Relaxed structures: MgRe on amorphous Al2O3

The learned potential PET-MAD made the oxide and the electrode by melting and quenching. DFT then relaxed the atoms toward forces of 0.1 eV/Å.

A periodic stack of oxide and electrode (Al58Mg32O87Re32), relaxed in r2SCAN:
209
Lattice="10.5 0 0 0 10.5 0 0 0 26.7773" pbc="T T T"
O 7.738 8.435 0.006
Al 10.06 3.377 0.404
O 2.101 6.031 0.526
O 7.077 5.716 0.641
Al 0.444 6.415 0.642
O 1.37 3.288 1.055
O 4.422 1.714 1.165
O 4.281 4.646 1.166
O 9.252 1.949 1.252
O 6.681 3.222 1.347
O 10.022 5.005 1.282
O 2.708 9.616 1.327
O 6.848 0.224 1.351
Al 5.058 10.401 1.418
Al 10.139 0.404 1.565
Al 7.555 1.76 1.749
Al 7.443 9.032 1.696
O 0.446 7.771 1.85
Al 3.004 5.61 1.939
O 5.666 8.645 1.918
Al 5.009 3.198 1.952
O 1.08 1.079 2.251
Al 7.123 5.933 2.4
Al 2.008 8.4 2.386
O 9.117 9.656 2.355
O 7.964 7.491 2.603
O 3.268 7.232 2.704
Al 1.542 2.924 2.781
Al 2.636 0.413 2.869
Al 9.729 4.768 3.017
O 4.414 0.046 3.141
Al 9.603 7.974 3.107
O 8.01 4.616 3.203
Al 4.913 7.71 3.223
O 2.308 4.729 3.328
O 5.634 6.103 3.343
O 7.443 1.797 3.483
O 5.414 3.481 3.645
O 2.755 2.029 3.703
O 0.035 3.344 3.652
O 10.075 6.272 3.734
O 1.776 9.533 3.755
Al 7.209 3.449 4.316
Al 5.009 4.858 4.749
O 9.887 0.672 4.783
O 5.056 8.54 4.787
Al 5.097 10.325 4.775
Al 8.119 1.001 4.91
O 10.048 8.394 4.851
Al 2.466 5.241 5.131
Al 0.553 9.828 5.078
Al 10.241 2.425 5.174
O 6.754 0.045 5.442
O 8.506 2.717 5.446
O 3.954 6.254 5.386
Al 10.174 6.675 5.435
Al 2.984 2.237 5.472
O 3.577 3.896 5.582
O 6.552 4.599 5.557
O 3.88 0.679 5.77
O 1.271 2.429 5.996
O 1.113 5.853 6.023
Al 4.793 7.563 6.298
O 8.98 5.998 6.468
O 1.384 10.104 6.551
Al 7.336 5.456 6.915
O 6.233 6.912 7.106
Al 3.031 10.249 7.166
O 4.007 8.76 7.319
Mg 7.221 9.824 7.303
Mg 0.974 1.456 7.774
Mg 10.425 5.496 7.982
Mg 3.483 4.615 8.508
Mg 6.193 2.04 8.612
Mg 8.95 1.396 8.906
Mg 6.876 7.239 9.11
Mg 3.331 1.87 9.25
Mg 9.727 8.808 9.159
Mg 4.529 9.194 9.3
Mg 8.02 4.247 9.45
Mg 1.848 6.97 9.925
Re 7.171 10.063 9.956
Re 9.695 6.306 10.636
Mg 1.88 10.33 10.568
Re 2.01 4.186 10.838
Re 0.244 2.194 10.937
Mg 5.29 3.64 10.948
Re 5.332 0.91 10.956
Mg 4.197 6.226 11.228
Re 9.445 0.111 11.367
Re 7.655 2.143 11.361
Re 8.227 8.148 11.433
Re 7.058 5.784 11.675
Re 5.768 8.361 11.686
Re 0.377 8.28 11.813
Re 9.447 4.209 11.923
Re 3.105 2.066 11.996
Re 2.838 8.332 12.46
Re 1.181 5.702 12.663
Re 6.97 10.319 12.772
Re 4.07 10.421 12.926
Re 1.133 3.089 13.225
Mg 3.801 4.342 13.23
Mg 1.224 0.251 13.326
Re 9.181 1.876 13.465
Re 7.27 3.933 13.524
Re 5.709 1.976 13.619
Mg 8.988 6.636 13.568
Re 9.372 9.383 13.676
Re 5.899 6.134 13.883
Re 5.067 8.371 14.112
Re 0.938 7.905 14.298
Re 3.093 6.64 14.51
Re 3.3 1.983 14.627
Re 9.72 4.345 14.629
Re 8.091 0.326 15.159
Re 1.708 4.555 15.179
Re 5.633 10.465 15.327
Mg 7.542 8.154 15.481
Mg 2.884 9.615 15.526
Mg 5.004 4.101 15.669
Re 7.619 5.365 15.656
Mg 0.384 1.921 15.762
Mg 7.747 2.717 16.118
Mg 10.189 9.378 16.432
Mg 5.074 7.081 16.612
Mg 1.542 6.853 16.898
Mg 4.646 1.544 17.216
Mg 9.99 4.545 17.376
Mg 2.744 3.785 17.581
Mg 7.097 10.136 17.748
Mg 6.653 4.707 18.145
Mg 8.937 7.177 18.174
O 2.56 3.67 19.543
O 3.702 8.526 19.979
Al 8.775 4.33 20.08
O 7.023 4.959 20.073
O 6.829 10.082 20.11
O 9.241 7.871 20.209
O 8.349 2.527 20.448
Al 2.47 5.201 20.425
Al 1.739 2.512 20.556
O 1.539 6.755 20.62
Al 5.167 9.173 20.56
O 0.208 3.402 20.676
O 6.221 7.663 20.706
Al 7.761 8.595 20.734
O 0.745 0.995 20.826
Al 5.846 5.916 20.92
Al 7.231 1.226 20.951
O 4.117 5.553 20.978
Al 10.352 6.966 21.249
Al 2.786 7.92 21.303
Al 9.777 1.906 21.366
O 9.529 5.406 21.444
O 5.887 1.864 21.735
O 2.843 1.779 21.842
O 8.67 0.526 21.909
O 1.956 4.641 22.137
O 1.782 9.144 22.096
O 4.734 9.91 22.054
Al 1.743 0.394 22.152
Al 0.19 4.324 22.342
O 7.824 8.561 22.523
Al 4.428 2.09 22.59
O 6.291 5.843 22.698
O 3.378 7.141 22.812
O 10.178 2.711 22.922
Al 3.455 5.286 22.889
O 4.582 3.817 23.056
O 0.094 7.349 23.06
Al 6.756 7.424 23.36
Al 8.495 10.033 23.359
Al 6.189 4.31 23.639
O 0.968 0.214 23.748
O 7.569 3.214 23.733
Al 1.003 8.842 23.713
Al 5.281 10.062 23.665
O 6.942 0.053 24.038
O 10.052 4.899 24.024
O 4.496 1.125 24.14
O 5.407 8.315 24.11
Al 9.379 3.251 24.439
Al 9.601 6.537 24.368
O 9.635 9.173 24.43
Al 7.325 1.663 24.605
Al 3.828 7.397 24.611
O 9.04 1.3 24.749
O 3.341 5.626 24.656
O 7.791 6.828 24.697
O 2.445 8.644 25.029
Al 0.238 0.852 25.261
O 5.904 4.682 25.361
O 0.399 2.716 25.628
O 6.349 2.178 25.914
O 3.605 3.179 25.853
Al 4.654 1.649 25.959
O 10.164 7.148 26.001
O 2.003 0.877 26.052
O 8.687 3.762 26.087
Al 4.225 5.022 26.07
O 4.877 6.895 26.13
Al 9.349 8.768 26.121
Al 6.681 6.991 26.235
Al 2.845 9.857 26.333
Al 2.054 2.615 26.363
O 4.56 10.313 26.387
Al 7.015 3.994 26.569
O 10.247 10.201 26.694

A periodic stack of oxide and electrode (Al58Mg32O87Re32), relaxed in r2SCAN:
209
Lattice="10.5 0 0 0 10.5 0 0 0 27.5223" pbc="T T T"
O 6.22 3.894 0.225
O 9.072 5.072 0.232
Al 5.728 2.187 0.3
Al 2.904 6.194 0.255
O 6.433 6.379 0.458
Al 0.357 0.887 0.568
O 3.985 1.736 0.573
O 2.947 4.494 0.61
Al 3.55 10.476 0.658
O 1.726 10.178 0.836
O 1.112 6.446 0.949
Al 2.683 2.899 0.993
Al 1.186 8.274 1.067
Al 7.519 5.144 1.195
Al 5.645 7.9 1.161
O 9.778 8.409 1.207
O 4.936 9.66 1.444
Al 10.166 5.697 1.494
O 4.048 7.022 1.602
O 6.303 1.575 1.841
O 10.284 1.642 2.069
O 8.656 6.314 2.382
Al 6.37 10.343 2.443
O 8.17 10.065 2.481
O 6.669 8.087 2.635
Al 8.549 8.225 2.607
O 2.324 2.673 2.725
O 7.506 4.205 2.703
O 0.258 4.615 2.73
O 1.742 8.181 2.812
Al 6.584 2.764 3.103
Al 0.565 2.919 3.164
Al 3.2 7.055 3.214
Al 9.207 0.846 3.32
O 2.795 5.394 3.728
O 5.102 3.36 3.842
O 7.654 1.635 3.973
Al 8.188 5.297 4.045
O 5.732 10.062 4.038
Al 3.17 3.588 4.119
O 9.293 8.062 4.211
Al 0.62 8.603 4.198
O 10.367 10.324 4.207
Al 0.971 5.368 4.322
O 9.874 2.459 4.409
Al 6.061 8.106 4.369
O 4.226 7.893 4.498
O 6.91 6.462 4.767
O 1.428 3.695 4.883
O 9.737 5.351 5.006
O 1.157 7.009 5.041
O 7.536 4.004 5.431
O 1.709 9.345 5.483
Al 8.162 2.27 5.572
O 3.679 2.641 5.65
Al 5.365 3.234 5.64
Al 5.949 0.017 5.715
Al 3.384 8.886 5.8
O 6.993 8.958 5.803
Al 8.604 8.133 5.911
Al 0.162 0.02 6.003
Al 0.323 2.674 5.971
O 6.367 1.74 6.194
O 4.215 10.395 6.213
O 1.398 1.304 6.386
O 9.356 1.274 6.444
Al 6.853 5.531 6.418
O 5.255 4.762 6.463
O 10.087 8.876 6.621
Al 1.17 7.759 6.721
Al 3.151 1.397 6.821
Al 9.835 5.474 6.829
O 8.371 6.594 6.897
O 10.227 3.791 7.203
O 2.893 7.956 7.209
O 0.582 6.39 7.669
Mg 5.763 1.751 8.399
Mg 4.878 4.953 8.408
Mg 3.868 7.828 8.937
Mg 10.349 3.246 9.114
Mg 7.347 7.088 9.088
Mg 1.546 6.115 9.471
Mg 7.475 3.955 9.566
Mg 2.779 0.184 9.736
Mg 2.95 2.994 9.67
Mg 8.613 0.746 9.896
Mg 6.057 9.801 9.967
Mg 9.415 5.998 11.011
Re 0.22 9.64 10.971
Re 0.751 1.509 11.094
Re 8.385 8.699 11.316
Mg 5.792 2.246 11.449
Re 2.474 8.365 11.354
Mg 3.887 5.081 11.521
Re 9.166 3.027 11.64
Re 1.073 4.019 11.664
Mg 5.446 7.715 11.91
Re 4.225 10.265 12.148
Mg 6.964 5.049 12.327
Re 1.407 6.359 12.312
Re 3.046 2.32 12.473
Re 6.905 10.188 12.627
Re 9.342 0.51 12.707
Mg 1.755 0.005 13.29
Mg 10.342 8.338 13.378
Re 7.643 2.576 13.675
Mg 9.725 4.95 13.685
Re 0.54 2.429 13.842
Re 3.076 8.08 13.774
Re 5.072 3.753 13.923
Mg 7.665 7.563 13.933
Re 5.082 1.177 14.038
Re 2.709 5.209 14.08
Re 5.135 6.313 14.406
Re 5.296 9.087 14.467
Re 3.052 2.481 14.965
Re 10.031 0.243 15.095
Re 7.558 0.349 15.087
Re 7.161 4.819 15.24
Re 0.983 6.648 15.3
Re 1.429 9.076 15.661
Re 9.15 2.989 15.81
Re 1.109 4.046 15.951
Re 3.44 10.489 16.037
Re 6.196 2.542 16.1
Re 9.37 5.506 16.274
Re 1.224 1.487 16.39
Mg 3.61 7.581 16.449
Mg 4.357 4.672 16.517
Mg 6.591 7.45 16.642
Mg 9.348 8.417 16.566
Re 5.805 10.465 16.93
Mg 8.54 1.008 17.555
Mg 3.543 2.179 17.72
Mg 7.483 4.488 18.064
Mg 0.818 6.327 18.108
Mg 0.017 3.197 18.415
Mg 3.855 9.689 18.65
Mg 6.116 2.025 19.157
Mg 7.234 9.403 19.409
O 0.249 2.494 20.318
O 3.565 8.608 20.253
O 6.643 7.678 20.384
O 8.786 10.194 20.56
Al 6.249 4.679 20.716
Al 10.198 0.845 20.771
O 2.09 4.967 20.825
O 0.689 9.839 20.771
Al 0.749 6.287 20.896
Al 4.941 7.633 20.941
O 5.848 2.914 20.977
O 4.756 5.785 21.15
O 9.597 7.209 21.185
Al 2.168 9.069 21.264
Al 1.061 3.611 21.435
Al 7.848 6.991 21.529
Al 9.6 8.96 21.651
O 1.783 7.462 21.931
Al 3.5 4.684 21.961
O 7.229 5.457 22.225
O 2.492 3.057 22.272
O 5.148 8.833 22.296
O 0.136 4.829 22.389
O 6.956 0.661 22.469
O 10.068 1.226 22.584
Al 5.847 2.186 22.625
O 7.969 8.419 22.605
O 2.483 10.107 22.701
Al 6.685 9.495 23.035
O 4.708 3.688 23.178
O 10.37 9.24 23.234
Al 8.4 1.378 23.271
O 4.496 1.121 23.378
O 7.4 2.898 23.436
O 3.186 5.639 23.517
Al 4.143 9.78 23.46
Al 0.943 0.173 23.627
Al 2.303 7.13 23.573
Al 3.259 2.351 23.673
Al 7.307 4.626 23.82
Al 10.486 5.269 24.055
O 1.695 1.614 24.436
O 0.735 6.855 24.403
O 3.309 8.347 24.382
O 5.766 9.591 24.555
O 8.487 0.469 24.728
Al 4.221 4.784 24.699
O 8.807 5.096 24.685
Al 10.386 8.429 24.79
O 6.042 4.967 25.068
O 3.268 3.347 25.239
O 1.139 9.645 25.293
O 0.509 4.2 25.445
Al 1.632 2.85 25.716
Al 2.662 8.986 25.884
O 9.218 8.104 25.958
Al 9.36 4.279 26.202
Al 5.83 9.946 26.243
Al 8.28 1.178 26.258
O 4.065 5.857 26.303
O 8.792 2.746 26.493
O 4.011 9.989 26.515
O 6.478 1.078 26.651
Al 5.66 5.31 26.788
O 2.387 7.921 27.213
O 9.37 0.197 27.325
Al 8.743 8.988 27.32
O 1.371 2.223 27.382
O 6.871 8.957 27.382

A periodic stack of oxide and electrode (Al58Mg32O87Re32), relaxed in r2SCAN:
209
Lattice="10.5 0 0 0 10.5 0 0 0 27.3916" pbc="T T T"
O 6.404 10.274 0.021
O 0.028 7.076 0.107
Al 6.191 8.572 0.239
O 6.999 3.032 0.357
Al 5.369 3.729 0.376
O 0.764 1.373 0.61
O 7.897 7.984 0.672
Al 0.974 3.144 0.792
Al 2.802 5.079 0.847
Al 6.288 1.263 0.882
O 0.869 9.27 1.16
O 4.85 8.315 1.303
Al 8.315 3.088 1.552
O 2.589 3.426 1.565
O 10.03 3.612 1.717
Al 0.734 7.562 1.839
O 7.963 1.357 1.878
O 2.109 6.346 1.853
Al 1.247 0.293 1.998
O 5.143 3.986 2.147
O 5.234 1.329 2.39
Al 8.139 7.565 2.365
O 2.803 0.795 2.637
Al 3.826 2.61 2.579
O 7.935 4.435 2.618
O 9.667 6.685 2.592
O 6.604 6.778 2.749
Al 5.021 7.647 2.867
Al 6.319 5.007 3.028
Al 8.645 0.323 3.093
O 10.43 0.342 3.166
Al 9.772 4.903 3.16
Al 4.323 0.139 3.333
O 8.121 9.096 3.328
O 4.128 6.35 3.633
O 1.039 4.865 3.733
Al 2.287 6.243 3.697
O 1.384 7.851 3.691
O 4.854 9.048 3.971
O 3.45 3.268 4.236
O 8.586 0.992 4.734
O 6.224 5.107 4.764
Al 10.479 0.694 4.947
O 4.293 0.881 4.911
O 9.104 4.619 4.914
O 0.551 2.403 4.958
Al 1.825 3.765 4.962
Al 0.882 8.633 5.204
Al 8.164 8.899 5.16
O 1.573 10.299 5.412
O 2.756 5.671 5.452
Al 4.62 5.742 5.472
O 9.809 9.434 5.529
Al 4.482 2.585 5.611
Al 7.746 5.546 5.612
O 8.097 7.256 5.722
Al 5.229 9.016 5.791
O 6.858 9.847 5.929
O 6.262 2.361 5.985
Al 9.96 3.433 5.957
Al 3.04 0.456 6.128
O 5.267 7.271 6.198
Al 7.602 1.21 6.27
O 0.897 4.347 6.49
O 0.796 7.454 6.462
O 4.668 4.199 6.645
O 3.041 2.13 6.663
O 9.027 2.299 6.895
Al 1.672 5.976 6.885
O 4.016 9.701 6.876
O 7.327 5.015 7.246
Al 6.28 3.511 7.427
Mg 9.755 8.052 7.666
Mg 6.538 7.06 7.816
Mg 3.296 3.333 8.211
Mg 4.437 10.032 8.776
Mg 9.378 2.04 8.892
Mg 8.177 4.969 9.169
Mg 3.329 6.652 9.345
Mg 0.556 5.553 9.379
Re 6.672 2.058 9.625
Mg 1.7 1.215 9.873
Mg 5.413 4.519 10.112
Re 8.4 7.552 10.065
Re 8.561 10.123 10.079
Re 4.444 1.788 10.514
Re 5.947 7.557 10.52
Mg 0.455 8.686 10.769
Re 6.226 10.064 10.839
Re 2.652 4.072 10.857
Re 0.174 3.451 11.135
Re 8.023 3.235 11.289
Mg 3.473 9.267 11.531
Re 1.778 6.264 11.646
Re 10.005 0.927 11.665
Re 9.558 6.053 11.758
Re 7.057 5.53 12.131
Re 4.287 6.221 12.058
Re 7.548 1.045 12.563
Mg 2.174 1.802 12.555
Re 4.537 3.68 12.595
Mg 8.645 8.828 12.558
Re 5.012 1.079 12.788
Mg 5.757 8.527 13.24
Re 0.924 9.888 13.455
Mg 1.957 4.459 13.635
Re 0.543 7.368 13.551
Mg 9.47 3.748 13.687
Re 3.149 7.567 13.842
Re 6.605 3.069 14.092
Re 3.314 10.267 14.226
Re 5.827 5.551 14.313
Re 8.354 6.549 14.276
Re 9.214 0.543 14.367
Re 3.917 2.529 14.748
Re 9.634 8.674 15.239
Mg 6.065 0.453 15.301
Mg 1.116 1.72 15.336
Re 6.946 8.185 15.733
Re 8.248 2.412 15.775
Re 4.502 8.375 15.824
Mg 3.409 5.63 15.879
Mg 0.187 5.808 15.947
Re 7.983 4.915 16.013
Mg 1.71 8.589 15.953
Re 8.291 10.152 16.665
Mg 5.69 3.246 16.778
Mg 3.431 0.52 16.917
Mg 5.905 6.24 17.297
Mg 8.767 7.474 17.76
Mg 0.198 10.164 17.86
Mg 2.196 4.119 18.126
Mg 3.287 7.75 18.168
Mg 6.077 9.575 18.238
Mg 9.293 4.712 18.436
Mg 8.324 1.663 18.478
O 3.688 7.375 20.078
O 2.225 4.586 20.19
O 5.543 9.773 20.248
O 8.997 2.529 20.264
Al 2.438 6.268 20.645
O 0.957 7.217 20.829
Al 9.172 6.374 20.928
O 1.077 1.921 20.98
O 6.198 2.34 20.961
Al 7.712 3.355 21.047
O 7.692 5.157 21.036
Al 4.29 8.773 20.986
O 2.752 9.755 21.049
Al 6.386 0.501 21.2
O 10.415 10.109 21.208
Al 1.181 8.892 21.271
Al 9.874 1.397 21.375
O 3.469 2.299 21.383
Al 1.976 3.377 21.408
O 8.473 7.888 21.467
O 8.098 0.428 21.571
Al 2.402 0.878 21.617
Al 4.907 3.125 21.899
O 5.061 4.911 22.032
Al 8.918 9.424 22.002
O 2.672 6.201 22.441
Al 6.779 5.177 22.542
O 4.675 8.159 22.622
O 9.918 5.947 22.672
O 5.604 0.265 22.79
O 7.484 3.533 22.873
Al 1.039 6.731 23.004
O 1.105 8.497 23.014
O 9.988 2.123 23.08
Al 4.37 6.36 23.07
O 1.967 3.508 23.219
O 1.824 0.585 23.264
O 4.87 2.872 23.7
O 6.32 6.358 23.71
O 9.359 9.742 23.714
Al 8.629 2.764 24.026
Al 5.081 9.377 24.022
Al 5.819 1.428 24.134
Al 1.165 2.04 24.136
Al 0.643 9.869 24.103
Al 3.383 3.724 24.358
Al 9.578 5.662 24.425
O 3.948 5.429 24.631
O 6.842 9.083 24.63
O 7.563 1.394 24.658
O 0.766 6.161 24.748
O 9.175 4.093 24.976
Al 6.993 7.346 24.969
Al 8.247 10.221 25.021
O 4.734 0.418 25.066
O 4.074 8.29 25.105
O 0.369 0.911 25.269
O 2.664 2.462 25.383
O 8.673 6.987 25.372
O 1.083 8.986 25.609
Al 4.314 6.507 26.064
Al 3.666 1.216 26.24
Al 2.736 8.762 26.155
Al 1.135 6.222 26.443
O 5.968 7.18 26.404
O 9.24 9.723 26.445
O 2.7 7.025 26.721
Al 9.194 7.992 26.833
Al 0.633 10.43 26.768
O 2.692 10.394 26.842
O 1.401 4.618 27.159
O 4.729 2.133 27.325
O 4.335 5.089 27.282

A periodic stack of oxide and electrode (Al58Mg32O87Re32), relaxed in r2SCAN:
209
Lattice="10.5 0 0 0 10.5 0 0 0 27.7604" pbc="T T T"
O 7.85 9.895 0.003
Al 3.566 1.349 0.144
O 4.422 2.89 0.073
O 5.503 7.652 0.346
Al 1.954 5.679 0.421
Al 9.185 5.452 0.471
O 4.894 0.084 0.559
Al 5.991 3.335 0.715
O 8.595 3.762 0.703
Al 4.256 8.927 0.656
Al 9.61 9.88 0.725
O 6.996 1.911 0.885
Al 6.611 0.218 0.973
O 8.027 6.544 1.016
O 9.789 1.075 1.123
O 0.297 5.335 1.131
O 2.286 7.26 1.258
O 0.973 9.608 1.365
Al 6.413 6.531 1.503
Al 1.117 0.95 1.635
O 5.594 4.888 1.66
Al 8.733 2.339 1.863
O 2.509 4.624 1.929
O 2.838 1.455 2.121
O 9.242 8.838 2.059
O 3.924 8.999 2.442
Al 0.856 4.425 2.594
Al 4.082 4.839 2.644
O 6.62 9.85 2.604
O 10.387 2.959 2.751
Al 2.813 7.68 2.843
Al 7.86 8.618 3.095
O 6.674 7.232 3.167
Al 0.095 9.256 3.207
O 7.79 1.946 3.273
O 4.028 6.467 3.404
O 0.518 0.467 3.478
Al 5.064 9.789 3.565
Al 3.398 2.027 3.709
O 1.426 8.15 3.832
O 4.313 3.617 3.893
O 4.916 0.982 4.08
O 0.885 5.052 4.226
Al 0.249 2.03 4.296
O 9.106 8.858 4.375
Al 6.754 1.448 4.544
Al 5.418 7.007 4.451
O 1.949 2.604 4.649
O 5.203 8.685 4.945
O 9.399 2.134 5.461
O 8.538 4.826 5.483
Al 10.213 5.242 5.532
O 5.744 5.585 5.474
Al 1.444 7.539 5.516
O 6.482 2.858 5.628
Al 5.057 3.912 5.551
O 7.373 0.214 5.714
Al 2.178 4.422 5.768
O 10.29 6.966 5.861
O 2.556 6.269 5.973
Al 9.021 8.164 5.966
O 7.448 7.496 6.316
Al 8.116 3.253 6.404
Al 7.277 5.754 6.424
Al 8.984 0.671 6.554
O 3.647 3.752 6.581
O 1.751 8.821 6.643
O 0.678 4.408 6.729
Mg 6.269 9.272 6.712
O 9.427 9.399 7.115
O 0.146 0.956 7.432
O 7.38 4.484 7.626
O 8.293 1.951 7.714
Mg 2.854 7.444 7.767
Al 0.76 9.801 7.751
Mg 0.649 5.067 8.62
Mg 3.348 3.019 8.677
Al 9.861 1.803 8.833
Mg 6.626 1.774 8.888
Mg 9.256 8.459 9.267
Mg 8.166 4.718 9.473
Mg 4.717 5.533 9.668
Mg 4.59 8.403 10.184
Mg 4.494 0.625 10.396
Re 2.144 6.903 10.382
Mg 1.361 9.655 10.456
Re 0.059 3.304 10.699
Re 7.335 10.173 10.679
Re 2.237 4.524 10.926
Re 9.984 6.262 10.914
Mg 7.116 7.312 10.992
Re 9.611 1.051 11.342
Re 4.65 3.249 11.271
Re 6.799 1.886 11.643
Mg 2.144 1.726 11.75
Re 6.499 4.829 11.803
Re 9.066 8.894 12.055
Re 8.626 3.653 12.205
Mg 4.043 6.191 12.282
Re 0.94 7.658 12.449
Re 5.837 9.7 12.611
Re 3.332 9.079 12.736
Re 0.587 5.115 12.982
Re 0.556 10.319 13.14
Re 8.799 6.516 13.228
Re 4.612 1.293 13.262
Mg 3.1 3.727 13.703
Mg 8.191 0.51 13.881
Mg 0.198 2.45 13.937
Mg 6.481 3.079 13.956
Re 6.379 5.852 14.145
Re 4.556 7.607 14.414
Re 7.255 8.303 14.369
Re 2.151 6.613 14.519
Re 2.507 0.965 14.57
Re 9.851 8.587 14.609
Re 8.851 4.394 14.659
Re 2.042 9.096 15.015
Mg 5.248 10.085 15.426
Re 0.812 4.738 15.596
Re 4.656 2.441 15.796
Mg 3.991 5.17 16.03
Re 8.677 6.46 15.977
Mg 0.268 0.411 16.268
Re 6.546 4.076 16.335
Re 2.184 2.807 16.442
Re 0.469 7.189 16.435
Mg 6.098 7.1 16.758
Mg 9.423 3.075 16.935
Mg 8.444 9.084 17.018
Mg 3.299 7.811 17.101
Mg 6.848 1.53 17.299
Mg 3.177 0.365 17.35
Mg 1.635 5.208 18.267
Mg 4.504 3.545 18.416
Mg 7.597 5.207 18.498
Mg 1.012 8.931 18.496
Mg 1.183 1.664 19.199
Al 9.186 7.465 19.544
O 9.046 5.692 19.742
O 0.221 8.202 20.161
O 10.314 2.648 20.29
O 1.157 5.033 20.286
Al 9.992 4.396 20.419
O 4.17 3.87 20.48
O 2.329 1.198 20.988
O 8.182 8.07 21.004
O 8.445 0.624 21.233
O 6.464 5.926 21.337
Al 3.189 2.688 21.363
Al 9.206 2.105 21.559
Al 4.975 5.024 21.557
O 8.713 3.879 21.694
Al 2.067 5.417 21.697
Al 0.92 8.344 21.715
O 2.584 8.954 21.934
Al 8.633 9.566 21.873
O 3.654 6.162 22.014
Al 3.196 0.188 22.21
Al 6.983 7.494 22.27
Al 7.438 4.83 22.407
O 4.191 1.771 22.508
O 2.308 3.796 22.496
O 1.087 6.711 22.488
O 10.283 9.321 22.68
O 5.935 3.902 22.765
O 5.373 8.06 22.822
Al 3.652 7.808 22.909
O 7.442 9.179 23.139
O 9.47 1.934 23.356
O 7.765 6.233 23.462
Al 5.331 2.454 23.677
O 4.05 10.064 23.66
Al 5.832 9.618 23.841
O 6.484 1.108 24.131
O 10.018 4.897 24.207
Al 0.696 6.217 24.152
Al 2.562 3.691 24.266
Al 8.238 1.192 24.491
Al 10.096 3.163 24.505
Al 10.441 9.312 24.46
O 2.183 5.372 24.575
O 3.028 7.844 24.611
O 10.099 7.512 24.711
O 4.223 3.374 24.852
O 1.277 2.636 24.976
Al 8.691 6.337 24.994
O 1.377 10.129 25.079
O 8.965 10.165 25.107
Al 3.474 9.565 25.389
O 5.356 9.041 25.534
O 8.765 2.552 25.615
O 4.857 6.12 25.803
Al 3.009 6.426 25.783
Al 1.755 1.147 25.931
O 7.607 7.556 25.899
O 3.486 0.808 26.07
Al 5.848 7.499 26.261
Al 4.614 4.262 26.421
Al 8.488 8.999 26.389
O 8.891 5.276 26.456
Al 8.088 3.707 26.731
O 6.378 4.03 26.847
O 1.481 6.823 26.757
O 3.103 4.999 27.025
O 3.025 8.95 27.147
O 10.14 8.854 27.119
O 1.706 1.391 27.692
Al 1.387 8.364 27.725
